Relaxed structures from a DFT study of an adlayer of (CH3)3CN on Si-terminated Mo3Si(110)

They can include metastable forms and reference structures, such as a clean host or a free molecule. Learned potentials proposed many of the starting structures, and made any amorphous part.

A slab (C32H72Mo72N8Si36), relaxed in rev-vdW-DF2 with the first 48 atoms held:
220
Lattice="14.6733 0 0 -4.8911 13.8341 0 0 0 25" pbc="T T F"
Si 7.337 0 6
Si 3.261 1.153 6
Si -0.815 2.306 6
Si 9.782 3.459 6
Si 5.706 4.611 6
Si 1.63 5.764 6
Si -2.446 6.917 6
Si 8.152 8.07 6
Si 4.076 9.223 6
Si 0 10.376 6
Si -4.076 11.528 6
Si 6.522 12.681 6
Mo 0.815 0.288 6.865
Mo 9.782 0.865 6.865
Mo 7.337 2.594 6.865
Mo 1.63 3.17 6.865
Mo -0.815 4.9 6.865
Mo 8.152 5.476 6.865
Mo 5.706 7.205 6.865
Mo 0 7.782 6.865
Mo -2.446 9.511 6.865
Mo 6.521 10.087 6.865
Mo 4.076 11.817 6.865
Mo -1.63 12.393 6.865
Mo 5.299 0.576 7.729
Mo 12.635 0.576 7.729
Mo 4.484 2.882 7.729
Mo 11.82 2.882 7.729
Mo 3.668 5.188 7.729
Mo 11.005 5.188 7.729
Mo 2.853 7.493 7.729
Mo 10.19 7.493 7.729
Mo 2.038 9.799 7.729
Mo 9.375 9.799 7.729
Mo 1.223 12.105 7.729
Mo 8.559 12.105 7.729
Mo 8.152 0.288 8.594
Mo 2.446 0.865 8.594
Mo 0 2.594 8.594
Mo 8.967 3.17 8.594
Mo 6.522 4.9 8.594
Mo 0.815 5.476 8.594
Mo -1.63 7.205 8.594
Mo 7.337 7.782 8.594
Mo 4.891 9.511 8.594
Mo -0.815 10.087 8.594
Mo -3.261 11.817 8.594
Mo 5.706 12.393 8.594
Si 0.002 0.011 9.428
Si 6.523 2.291 9.431
Si 2.443 3.453 9.424
Si 8.98 5.77 9.436
Si 4.885 6.927 9.42
Si -3.254 9.207 9.437
Si 7.343 10.364 9.404
Si -0.811 12.69 9.438
Si 10.581 1.13 9.46
Si -1.618 4.631 9.477
Si 0.795 8.045 9.478
Si 3.255 11.552 9.464
Mo 4.16 1.459 10.346
Mo 12.952 1.984 10.345
Mo 4.78 4.32 10.276
Mo 9.059 8.376 10.343
Mo 3.162 8.908 10.274
Mo 0.856 10.698 10.349
Mo 9.672 11.222 10.279
Mo 7.426 13.001 10.274
Mo 10.645 3.756 10.354
Mo 2.516 6.092 10.357
Mo 11.338 6.614 10.353
Mo 1.544 13.533 10.356
Mo 1.239 1.721 11.146
Mo 0.473 4.022 11.139
Mo 7.7 4.002 11.079
Mo 6.933 6.321 11.109
Mo 6.15 8.626 11.114
Mo -2.084 10.919 11.087
Mo 5.362 10.941 11.065
Mo -2.863 13.248 11.108
Mo 8.584 1.762 11.179
Mo -1.176 8.68 11.181
Mo 4.494 13.264 11.293
Mo -0.348 6.339 11.356
Mo 12.408 4.323 12.029
Mo 3.198 3.662 12.119
Mo 4.158 6.729 12.131
Mo 8.082 10.581 12.114
Mo 2.605 11.203 12.055
Mo 9.032 13.609 12.124
Mo 11.417 1.362 12.209
Mo 5.702 2.113 12.189
Mo 9.567 5.938 12.217
Mo 1.659 8.337 12.2
Mo 10.605 9.04 12.191
Mo -0.248 12.851 12.226
Si 5.652 4.674 12.585
Si 4.128 9.29 12.57
Si 10.538 11.611 12.611
Si 6.624 12.592 12.602
Si 7.145 0.128 12.703
Si 3.268 1.07 12.742
Si -0.802 2.338 12.718
Si 12.048 7.062 12.7
Si 8.169 7.985 12.721
Si 9.932 3.404 12.823
Si 1.822 5.704 12.811
Si 0.145 10.328 12.835
N -1.502 5.832 13.297
N 3.366 12.722 13.294
N 13.086 1.07 13.702
N 4.031 2.393 13.678
N 8.916 9.322 13.661
N 2.538 7.061 13.752
N 9.45 4.773 13.893
N -0.35 11.697 13.903
H 7.571 2.942 14.411
H 6.883 5.573 14.409
H -2.233 9.867 14.434
H -2.957 12.437 14.477
H 9.839 0.617 14.564
H 0.134 7.487 14.648
H 5.727 11.715 14.558
H -0.459 3.715 14.685
H 0.841 4.893 14.69
C 3.743 12.64 14.744
C -1.171 5.753 14.752
H 4.954 6.523 14.795
H 4.871 8.297 14.822
H 4.412 10.575 14.841
H -1.572 7.808 15.007
H 2.702 9.463 14.966
H 7.802 12.613 14.952
H 8.166 0.843 15.099
H 11.754 4.524 15.063
C -0.155 4.684 15.1
H 4.229 4.659 15.093
H 2.067 11.333 15.136
C 4.778 11.579 15.089
H 0.4 0.089 15.168
C 9.044 0.195 15.199
C 13.071 0.907 15.193
C 4.159 2.503 15.16
H 5.813 3.88 15.165
C 8.697 4.65 15.19
C -0.738 7.128 15.209
C 2.948 7.323 15.197
H 9.629 7.316 15.184
C 8.978 9.399 15.151
C -1.093 11.568 15.204
H 9.142 11.572 15.184
H -1.853 13.595 15.21
H 4.765 0.418 15.28
H 9.052 2.564 15.323
H 2.107 3.166 15.289
C 8.18 3.224 15.284
C 7.557 5.659 15.271
H 11.492 6.251 15.303
H 7.933 6.683 15.283
C 4.482 7.383 15.293
H -0.73 9.487 15.311
C -1.607 10.142 15.297
H 6.971 10.194 15.297
H 10.678 10.716 15.318
C -2.232 12.574 15.291
H 1.711 13.053 15.317
H 6.097 1.562 15.401
H 0.325 1.852 15.396
H 11.332 2.197 15.384
H 7.029 8.424 15.375
C 4.788 3.831 15.536
C 12.205 5.435 15.468
H 10.906 8.479 15.512
C 2.472 12.286 15.494
H 2.323 1.438 15.628
C 9.628 10.696 15.614
C 7.508 13.438 15.607
H 6.423 13.53 15.568
C -0.153 0.902 15.66
C 5.055 1.387 15.696
C 9.845 8.26 15.692
C 2.417 8.678 15.673
C 7.543 9.342 15.688
C 2.763 2.428 15.774
H 2.603 5.241 15.824
H 1.324 8.686 15.766
C 12.301 2.037 15.882
H 12.855 2.976 15.874
H 7.6 3.071 16.207
H -0.059 4.593 16.193
H 6.981 5.504 16.196
C 2.433 6.261 16.178
H -2.167 9.978 16.23
H 4.981 11.614 16.172
H 9.358 0.208 16.255
H -0.536 7.157 16.292
H 4.801 7.389 16.348
H -2.755 12.476 16.255
H 1.366 6.386 16.374
C 9.533 4.823 16.481
H 0.56 10.995 16.542
C -0.243 11.739 16.486
H 4.808 3.952 16.632
H 10.326 4.07 16.556
H 12.369 5.32 16.55
H 9.964 5.819 16.598
H 2.664 12.215 16.577
H 0.178 12.739 16.608
H 7.789 13.187 16.643
H 2.849 8.916 16.66
H 9.579 10.764 16.714
H -0.085 0.771 16.752
H 5.002 1.341 16.796
H 9.693 8.137 16.777
H 7.534 9.387 16.789
H 12.111 1.765 16.933
H 2.794 2.635 16.855
H 2.962 6.375 17.137
H 8.845 4.662 17.326
H -0.917 11.561 17.339

A slab (C32H72Mo72N8Si36), relaxed in rev-vdW-DF2 with the first 48 atoms held:
220
Lattice="14.6733 0 0 -4.8911 13.8341 0 0 0 25" pbc="T T F"
Si 7.337 0 6
Si 3.261 1.153 6
Si -0.815 2.306 6
Si 9.782 3.459 6
Si 5.706 4.611 6
Si 1.63 5.764 6
Si -2.446 6.917 6
Si 8.152 8.07 6
Si 4.076 9.223 6
Si 0 10.376 6
Si -4.076 11.528 6
Si 6.522 12.681 6
Mo 0.815 0.288 6.865
Mo 9.782 0.865 6.865
Mo 7.337 2.594 6.865
Mo 1.63 3.17 6.865
Mo -0.815 4.9 6.865
Mo 8.152 5.476 6.865
Mo 5.706 7.205 6.865
Mo 0 7.782 6.865
Mo -2.446 9.511 6.865
Mo 6.521 10.087 6.865
Mo 4.076 11.817 6.865
Mo -1.63 12.393 6.865
Mo 5.299 0.576 7.729
Mo 12.635 0.576 7.729
Mo 4.484 2.882 7.729
Mo 11.82 2.882 7.729
Mo 3.668 5.188 7.729
Mo 11.005 5.188 7.729
Mo 2.853 7.493 7.729
Mo 10.19 7.493 7.729
Mo 2.038 9.799 7.729
Mo 9.375 9.799 7.729
Mo 1.223 12.105 7.729
Mo 8.559 12.105 7.729
Mo 8.152 0.288 8.594
Mo 2.446 0.865 8.594
Mo 0 2.594 8.594
Mo 8.967 3.17 8.594
Mo 6.522 4.9 8.594
Mo 0.815 5.476 8.594
Mo -1.63 7.205 8.594
Mo 7.337 7.782 8.594
Mo 4.891 9.511 8.594
Mo -0.815 10.087 8.594
Mo -3.261 11.817 8.594
Mo 5.706 12.393 8.594
Si 10.586 1.144 9.439
Si 6.519 2.298 9.449
Si 13.03 4.62 9.412
Si 8.951 5.779 9.436
Si 0.819 8.055 9.414
Si 11.394 9.221 9.434
Si 3.26 11.538 9.416
Si -0.821 12.691 9.434
Si 0.008 0.015 9.454
Si 2.443 3.436 9.463
Si 4.901 6.932 9.458
Si 7.328 10.356 9.466
Mo 12.95 1.989 10.275
Mo 10.685 3.768 10.347
Mo 2.539 6.075 10.343
Mo 11.311 6.612 10.282
Mo 3.168 8.894 10.279
Mo 0.927 10.675 10.272
Mo 7.425 12.997 10.344
Mo 4.154 1.44 10.355
Mo 4.838 4.297 10.359
Mo 9.042 8.37 10.356
Mo 9.726 11.22 10.358
Mo 1.548 13.519 10.353
Mo 0.356 4.027 11.1
Mo 7.807 4.036 11.111
Mo -0.418 6.327 11.106
Mo -1.212 8.643 11.068
Mo -2 10.961 11.082
Mo 5.231 10.952 11.1
Mo 8.565 1.733 11.162
Mo 6.891 6.271 11.177
Mo -2.902 13.192 11.18
Mo 4.457 13.258 11.15
Mo 1.192 1.69 11.281
Mo 6.084 8.607 11.289
Mo 3.064 3.711 12.044
Mo 7.955 10.633 12.036
Mo 11.343 1.334 12.125
Mo 12.268 4.421 12.142
Mo 9.729 5.945 12.139
Mo 1.54 8.26 12.12
Mo 2.493 11.289 12.129
Mo 5.917 2.096 12.205
Mo 4.046 6.677 12.225
Mo 10.819 9 12.222
Mo -0.026 12.831 12.178
Mo 8.936 13.591 12.227
Si 13.727 2.355 12.592
Si -2.439 6.991 12.603
Si 3.947 9.274 12.608
Si 0.039 10.256 12.594
Si 3.433 0.972 12.693
Si 1.592 5.679 12.7
Si 8.33 7.908 12.702
Si 6.48 12.593 12.707
Si 7.293 0.028 12.755
Si 9.905 3.36 12.786
Si 5.548 4.627 12.821
Si 10.448 11.527 12.829
N 2.288 2.182 13.278
N 7.155 9.105 13.268
N 12.137 0.019 13.706
N 10.598 4.736 13.714
N 2.326 6.954 13.703
N 1.619 12.53 13.682
N 5.922 3.236 13.904
N 10.862 10.136 13.906
H -1.291 9.248 14.41
H 0.546 0.456 14.474
H 7.846 4.994 14.536
H 5.383 7.415 14.492
H 8.558 2.527 14.588
H -0.165 3.009 14.606
H -1.998 11.94 14.553
C 1.854 2.188 14.712
H 1.101 4.22 14.669
C 6.741 9.11 14.71
H 4.725 9.969 14.667
H 6.024 11.152 14.694
H 7.074 7.029 14.849
H 2.224 0.106 14.908
H 12.968 4.249 14.889
H -1.838 6.02 14.859
H 7.379 1.295 14.995
H 12.347 2.279 15.042
H 10.616 7.136 14.983
H 2.725 9.181 14.989
C 1.394 0.795 15.092
H 10.055 0.848 15.098
C 0.81 3.235 15.052
H 3.586 3.393 15.142
C 6.262 7.724 15.081
H 0.251 7.883 15.09
C 5.721 10.172 15.08
H 8.518 10.262 15.123
H -0.229 11.03 15.107
C 12.098 0.132 15.197
C 6.633 3.312 15.229
C 10.931 4.993 15.17
C 2.255 7.065 15.197
C -3.095 10.175 15.227
H 1.339 10.221 15.161
C 1.442 12.397 15.163
H 5.709 0.648 15.276
C 7.75 2.281 15.289
C 12.452 5.109 15.339
H 6.291 5.391 15.32
H 0.297 6.114 15.263
H -2.362 8.13 15.269
H 8.708 8.522 15.339
C -1.963 9.152 15.273
H 5.314 12.932 15.345
H 3.825 1.661 15.365
C 7.161 4.729 15.355
C -2.584 11.596 15.42
H 3.468 11.681 15.39
H 8.997 12.752 15.432
H -0.505 13.323 15.374
C 3.111 2.479 15.508
H 4 5.8 15.46
C 8.017 9.361 15.492
C 0.776 11.079 15.529
H -3.458 12.248 15.532
C 10.633 0.068 15.617
H 13.791 1.413 15.608
H 9.21 6.261 15.611
C 10.304 6.309 15.633
C 0.774 7.052 15.582
C 12.704 1.449 15.661
H 10.583 2.886 15.654
C 2.901 8.36 15.692
H 3.283 13.427 15.691
C 0.532 13.51 15.682
H 2.462 4.968 15.782
H 3.979 8.24 15.811
H 7.489 11.875 15.762
C 2.814 12.448 15.829
C 2.991 5.915 15.885
C 7.992 12.838 15.87
H 0.677 3.293 16.144
C 10.423 3.876 16.089
H 1.122 0.738 16.159
H 6.034 7.649 16.157
H -1.381 9.283 16.198
H 5.627 10.231 16.177
H 8.165 2.204 16.304
H 9.358 3.992 16.291
H 7.654 4.897 16.324
H -1.978 11.687 16.334
H 12.72 5.152 16.408
C 5.772 3.13 16.503
H 10.302 8.89 16.495
C 10.718 9.9 16.479
H 5.336 2.135 16.609
H 2.893 2.576 16.584
H 4.98 3.885 16.571
H 7.817 9.461 16.57
H 9.915 10.635 16.6
H 0.691 11.003 16.627
H 10.521 0.202 16.706
H 12.425 1.641 16.709
H 10.623 6.521 16.667
H 0.649 7.148 16.673
H 2.485 8.638 16.673
H 0.567 13.553 16.784
H 2.729 12.258 16.911
H 8.095 13.049 16.947
H 3.09 6.133 16.961
H 10.954 3.917 17.053
H 6.445 3.283 17.36
H -3.288 9.997 17.35

A slab (C36H81Mo72N9Si36), relaxed in rev-vdW-DF2 with the first 48 atoms held:
234
Lattice="14.6733 0 0 -4.8911 13.8341 0 0 0 25" pbc="T T F"
Si 7.337 0 6
Si 3.261 1.153 6
Si -0.815 2.306 6
Si 9.782 3.459 6
Si 5.706 4.611 6
Si 1.63 5.764 6
Si -2.446 6.917 6
Si 8.152 8.07 6
Si 4.076 9.223 6
Si 0 10.376 6
Si -4.076 11.528 6
Si 6.522 12.681 6
Mo 0.815 0.288 6.865
Mo 9.782 0.865 6.865
Mo 7.337 2.594 6.865
Mo 1.63 3.17 6.865
Mo -0.815 4.9 6.865
Mo 8.152 5.476 6.865
Mo 5.706 7.205 6.865
Mo 0 7.782 6.865
Mo -2.446 9.511 6.865
Mo 6.521 10.087 6.865
Mo 4.076 11.817 6.865
Mo -1.63 12.393 6.865
Mo 5.299 0.576 7.729
Mo 12.635 0.576 7.729
Mo 4.484 2.882 7.729
Mo 11.82 2.882 7.729
Mo 3.668 5.188 7.729
Mo 11.005 5.188 7.729
Mo 2.853 7.493 7.729
Mo 10.19 7.493 7.729
Mo 2.038 9.799 7.729
Mo 9.375 9.799 7.729
Mo 1.223 12.105 7.729
Mo 8.559 12.105 7.729
Mo 8.152 0.288 8.594
Mo 2.446 0.865 8.594
Mo 0 2.594 8.594
Mo 8.967 3.17 8.594
Mo 6.522 4.9 8.594
Mo 0.815 5.476 8.594
Mo -1.63 7.205 8.594
Mo 7.337 7.782 8.594
Mo 4.891 9.511 8.594
Mo -0.815 10.087 8.594
Mo -3.261 11.817 8.594
Mo 5.706 12.393 8.594
Si 10.619 1.161 9.425
Si 6.521 2.306 9.437
Si 2.46 3.459 9.418
Si 13.033 4.61 9.425
Si 8.96 5.748 9.434
Si 4.903 6.921 9.43
Si -3.247 9.214 9.445
Si 7.332 10.353 9.432
Si 3.252 11.526 9.425
Si 0.031 0.012 9.465
Si 0.78 8.088 9.47
Si -0.843 12.7 9.484
Mo 4.824 4.291 10.349
Mo 2.531 6.102 10.262
Mo 11.311 6.594 10.299
Mo 9.045 8.367 10.344
Mo 3.168 8.905 10.336
Mo 9.675 11.229 10.269
Mo 7.438 12.991 10.314
Mo 1.554 13.521 10.315
Mo 4.151 1.499 10.352
Mo 12.94 2.031 10.391
Mo 10.718 3.768 10.364
Mo 0.877 10.733 10.357
Mo 8.587 1.671 11.114
Mo 1.21 1.755 11.111
Mo 7.792 3.979 11.142
Mo 0.438 4.067 11.057
Mo -0.477 6.305 11.121
Mo 5.322 10.877 11.094
Mo -2.106 10.953 11.107
Mo 4.519 13.203 11.108
Mo 6.926 6.26 11.159
Mo 6.131 8.58 11.163
Mo -1.257 8.667 11.283
Mo -2.821 13.299 11.348
Mo 11.274 1.24 12.132
Mo 4.179 6.585 12.085
Mo 1.44 8.256 12.104
Mo 8.102 10.499 12.148
Mo 2.659 11.22 12.142
Mo 5.907 1.982 12.151
Mo 3.192 3.871 12.204
Mo 9.704 5.883 12.152
Mo 10.595 8.979 12.179
Mo 8.956 13.587 12.174
Mo -0.045 13.023 12.291
Mo 12.277 4.385 12.415
Si 1.582 5.83 12.581
Si 12.127 6.913 12.621
Si 10.474 11.524 12.579
Si 6.551 12.466 12.643
Si 3.302 1.482 12.713
Si -0.705 2.298 12.704
Si 9.88 3.309 12.667
Si 5.745 4.471 12.743
Si 8.178 7.877 12.718
Si 4.052 9.055 12.701
Si -0.029 10.643 12.68
Si 2.509 13.685 12.653
N -1.806 13.704 13.344
N -0.062 9.056 13.38
N 4.376 5.145 13.692
N 8.884 9.168 13.723
N 7.089 13.756 13.724
N 6.266 0.592 13.798
N 10.434 4.634 13.776
N 3.172 10.087 13.844
N 13.452 3.346 13.962
H 1.334 3.049 14.33
H 8.29 2.12 14.357
H -0.512 5.839 14.408
H 4.815 12.148 14.363
H -2.446 11.389 14.49
H 8.074 4.001 14.631
H 5.783 9.833 14.574
H 8.829 0.478 14.682
H 1.152 1.131 14.7
H 1.407 4.753 14.7
H -2.392 9.042 14.666
H 8.006 11.43 14.697
H -3.949 12.291 14.719
H 9.495 13.481 14.651
H 6.069 6.742 14.801
H 3.452 7.39 14.773
H 10.784 7.67 14.839
C -2.15 13.489 14.786
H 10.201 2.201 14.861
H 0.766 7.023 14.858
H -1.841 7.374 14.866
C -0.28 8.888 14.863
H 3.166 12.44 14.886
H 6.075 2.958 14.995
C -2.907 12.221 15.036
C 8.207 1.296 15.071
C 1.001 3.799 15.054
H 9.255 6.857 15.086
C 4.083 11.912 15.147
H -0.224 12.618 15.144
C 6.753 0.916 15.214
H 13.754 1.223 15.162
C -0.524 3.865 15.179
C 10.149 4.352 15.242
H 12.671 5.404 15.209
C 4.366 5.462 15.167
C -1.671 8.403 15.191
H 1.763 8.434 15.163
C 9.117 8.99 15.199
C 3.779 10.43 15.181
H 0.741 10.771 15.198
C 7.433 13.473 15.169
C 1.995 0.858 15.339
H 11.716 2.921 15.301
C -0.923 5.317 15.277
C 13.723 0.153 15.369
H 2.677 1.716 15.395
C 8.642 4.466 15.447
H 6.464 5.128 15.428
H 2.349 6.162 15.407
C 9.859 7.705 15.416
C 0.798 7.975 15.381
H 4.849 8.559 15.395
C 5.053 9.634 15.371
H 10.978 10.048 15.398
H -1.022 10.843 15.407
H 6.403 11.601 15.436
C 7.42 11.985 15.441
H 4.533 0.502 15.478
C 10.645 2.955 15.512
H 3.691 3.413 15.474
H 8.342 5.515 15.489
C 5.761 5.958 15.509
C 3.363 6.552 15.473
H 7.131 8.177 15.503
C -0.138 10.232 15.569
C -0.869 13.389 15.563
H 9.572 11.074 15.707
C 6.067 2.16 15.751
C 9.978 10.075 15.824
H 10.374 0.306 15.934
H 1.579 12.657 15.931
H 8.596 1.606 16.047
H 5.032 1.981 16.044
H 1.46 3.582 16.025
H 11.264 6.133 16.027
C 7.83 8.854 16.003
C 4 4.272 16.077
H -2.909 11.994 16.113
H 4.447 12.273 16.119
C 11.417 0.253 16.245
H -0.571 5.787 16.207
H 7.35 9.812 16.169
H -1.86 8.46 16.276
H 5.495 9.899 16.34
C 1.774 13.656 16.322
H 1.628 0.654 16.357
H 8.351 3.999 16.401
C 10.821 5.203 16.363
H 7.842 11.809 16.442
H 9.203 13.795 16.39
H 11.761 1.242 16.537
H 5.809 6.353 16.538
H 3.516 6.908 16.505
H 10.075 7.609 16.486
H 0.705 7.804 16.466
C 2.967 10.175 16.474
H 2.041 10.745 16.535
H 6.6 2.512 16.648
H 10.442 2.691 16.56
C -0.822 3.187 16.555
H 2.75 9.116 16.64
H -1.071 13.175 16.625
H -0.288 2.24 16.675
H 4.843 3.982 16.711
H 3.171 4.538 16.746
H -0.034 10.077 16.655
H 12.795 3.021 16.773
H 11.606 4.635 16.871
H 10.071 9.873 16.904
H 2.727 13.617 16.868
H 8.067 8.426 16.99
H 5.886 0.052 17.057
H 10.063 5.452 17.121
H 6.573 13.454 17.145
H -0.432 3.868 17.328
H 3.603 10.51 17.308

A slab (C36H81Mo72N9Si36), relaxed in rev-vdW-DF2 with the first 48 atoms held:
234
Lattice="14.6733 0 0 -4.8911 13.8341 0 0 0 25" pbc="T T F"
Si 7.337 0 6
Si 3.261 1.153 6
Si -0.815 2.306 6
Si 9.782 3.459 6
Si 5.706 4.611 6
Si 1.63 5.764 6
Si -2.446 6.917 6
Si 8.152 8.07 6
Si 4.076 9.223 6
Si 0 10.376 6
Si -4.076 11.528 6
Si 6.522 12.681 6
Mo 0.815 0.288 6.865
Mo 9.782 0.865 6.865
Mo 7.337 2.594 6.865
Mo 1.63 3.17 6.865
Mo -0.815 4.9 6.865
Mo 8.152 5.476 6.865
Mo 5.706 7.205 6.865
Mo 0 7.782 6.865
Mo -2.446 9.511 6.865
Mo 6.521 10.087 6.865
Mo 4.076 11.817 6.865
Mo -1.63 12.393 6.865
Mo 5.299 0.576 7.729
Mo 12.635 0.576 7.729
Mo 4.484 2.882 7.729
Mo 11.82 2.882 7.729
Mo 3.668 5.188 7.729
Mo 11.005 5.188 7.729
Mo 2.853 7.493 7.729
Mo 10.19 7.493 7.729
Mo 2.038 9.799 7.729
Mo 9.375 9.799 7.729
Mo 1.223 12.105 7.729
Mo 8.559 12.105 7.729
Mo 8.152 0.288 8.594
Mo 2.446 0.865 8.594
Mo 0 2.594 8.594
Mo 8.967 3.17 8.594
Mo 6.522 4.9 8.594
Mo 0.815 5.476 8.594
Mo -1.63 7.205 8.594
Mo 7.337 7.782 8.594
Mo 4.891 9.511 8.594
Mo -0.815 10.087 8.594
Mo -3.261 11.817 8.594
Mo 5.706 12.393 8.594
Si 14.659 0.016 9.402
Si 10.601 1.143 9.422
Si 6.51 2.296 9.445
Si -1.617 4.606 9.42
Si 8.955 5.751 9.437
Si 4.9 6.921 9.442
Si -3.251 9.219 9.432
Si 7.326 10.359 9.423
Si 3.255 11.551 9.439
Si -0.807 12.679 9.444
Si 2.435 3.439 9.475
Si 0.803 8.072 9.468
Mo 12.934 2.02 10.286
Mo 10.693 3.786 10.337
Mo 2.537 6.067 10.311
Mo 11.289 6.629 10.28
Mo 3.212 8.92 10.318
Mo 0.88 10.717 10.342
Mo 9.657 11.213 10.275
Mo 7.424 12.997 10.337
Mo 4.141 1.444 10.396
Mo 4.835 4.287 10.353
Mo 9.049 8.391 10.353
Mo 1.544 13.495 10.362
Mo 1.181 1.674 11.143
Mo 8.616 1.702 11.082
Mo -0.482 6.293 11.075
Mo 6.952 6.307 11.13
Mo 5.339 10.916 11.1
Mo -2.088 10.951 11.106
Mo 4.532 13.229 11.141
Mo -2.907 13.251 11.067
Mo 7.76 4.011 11.162
Mo 6.125 8.621 11.158
Mo 0.394 4.032 11.276
Mo -1.255 8.654 11.268
Mo 1.497 8.259 12.026
Mo 5.921 2.08 12.139
Mo 3.143 3.578 12.092
Mo 11.365 1.311 12.165
Mo 12.229 4.392 12.2
Mo 9.707 5.928 12.158
Mo 4.245 6.66 12.161
Mo 10.572 9.01 12.206
Mo 8.095 10.547 12.157
Mo 2.65 11.277 12.169
Mo -0.305 12.913 12.247
Mo 8.996 13.598 12.151
Si 13.741 2.311 12.594
Si 1.697 5.939 12.643
Si 12.101 6.929 12.59
Si 10.531 11.569 12.571
Si 9.828 3.326 12.679
Si 8.174 7.939 12.727
Si 4.027 9.121 12.747
Si 0.038 10.564 12.689
Si 6.582 12.55 12.714
Si 2.456 13.742 12.661
Si 3.224 1.135 12.824
Si 5.662 4.541 12.794
N -0.119 8.906 13.229
N 1.542 4.327 13.286
N 6.621 1.079 13.742
N 10.518 4.606 13.736
N 7.301 13.823 13.745
N 8.796 9.246 13.783
N 4.745 5.601 13.897
N 3.378 10.343 13.855
N -1.046 13.766 13.982
H -0.775 4.843 14.45
H 0.248 6.582 14.396
H 4.765 12.701 14.448
H 1.395 1.898 14.524
H 6.022 10.699 14.468
H -3.006 12.013 14.55
H 8.693 2.463 14.603
H -1.496 6.718 14.585
H 6.59 7.411 14.613
H -2.537 8.668 14.632
C 1.234 4.049 14.722
C -0.408 8.585 14.657
H -1.789 10.259 14.724
H 3.029 12.672 14.748
H -3.562 13.683 14.742
H 9.026 0.751 14.76
H -0.322 1.068 14.821
H -0.699 3.125 14.806
H 7.129 5.737 14.806
H 10.499 7.534 14.785
C -0.538 7.116 14.933
H 4.033 7.945 14.879
H 10.863 10.318 14.91
H 9.354 12.352 14.857
H 10.622 2.24 15.031
H 12.173 3.028 15.027
C -0.243 4.087 15.035
H 7.796 11.54 14.976
H -0.281 11.576 15.039
C 6.969 1.347 15.141
H 2.867 2.707 15.112
H 6.635 3.482 15.05
H 8.88 6.948 15.081
C -1.704 9.228 15.075
C 3.963 10.816 15.141
C 3.989 12.321 15.125
C 8.462 1.578 15.201
C 1.771 2.71 15.156
H 8.402 4.304 15.164
C 10.589 4.418 15.24
H 2.985 5.126 15.187
H 1.668 8.491 15.181
H 5.436 9.227 15.237
H 1.01 10.124 15.214
C -2.958 12.894 15.203
C 7.705 13.693 15.196
C 5.055 6.065 15.298
C 6.501 6.519 15.251
C 9.117 9.085 15.266
C 5.384 10.314 15.275
H 5.196 2.517 15.368
C 9.622 7.674 15.422
C 8.393 12.365 15.377
C -1.513 13.333 15.351
C 11.189 3.048 15.493
H 1.524 6.066 15.533
C 0.782 9.083 15.454
C 13.631 0.896 15.628
C 6.266 2.602 15.589
C 1.97 5.073 15.572
H 11.513 6.393 15.598
H 1.496 13.126 15.588
C 4.189 7.255 15.716
C 10.23 10.017 15.745
H 13.188 1.84 15.938
C 9.192 4.524 15.885
C -0.725 12.122 15.878
H 10.664 0.594 15.979
H 12.556 5.023 15.958
C 11.529 5.38 15.983
H -0.463 6.919 16.014
C 6.571 0.225 16.116
H -0.379 4.274 16.113
H 3.207 6.958 16.088
H 7.101 8.666 16.064
H 4.145 12.727 16.129
H 8.79 1.74 16.238
H 1.453 2.534 16.193
H 4.386 4.127 16.181
H -1.807 9.205 16.17
H 5.787 10.642 16.241
H 9.853 10.911 16.232
H -3.384 12.632 16.184
C 6.559 13.716 16.22
H 3.995 1.441 16.272
H 9.006 5.516 16.297
H 6.872 6.739 16.262
C 7.983 9.256 16.287
H 6.117 12.723 16.327
H 7.692 10.294 16.423
C 3.204 10.422 16.43
H -1.407 11.453 16.418
H 14.188 0.502 16.494
C 3.37 0.572 16.48
C 4.938 5.026 16.455
H 9.88 7.475 16.471
H 4.698 7.783 16.537
H 0.602 8.993 16.537
H 3.035 9.347 16.526
H 10.846 9.491 16.485
H 2.246 10.948 16.517
H 8.556 12.214 16.455
H 11.284 2.86 16.575
H 1.994 4.75 16.626
H 0.067 12.39 16.576
H 5.667 0.493 16.66
H 2.354 0.925 16.669
H 6.411 2.749 16.669
H 9.105 3.81 16.716
H 5.93 4.73 16.809
H 7.362 0.057 16.862
H 11.224 5.419 17.042
H 11.869 0.16 17.201
H 4.416 5.484 17.307
H 8.379 8.907 17.256
H 3.827 10.74 17.281
H 3.72 0.118 17.419
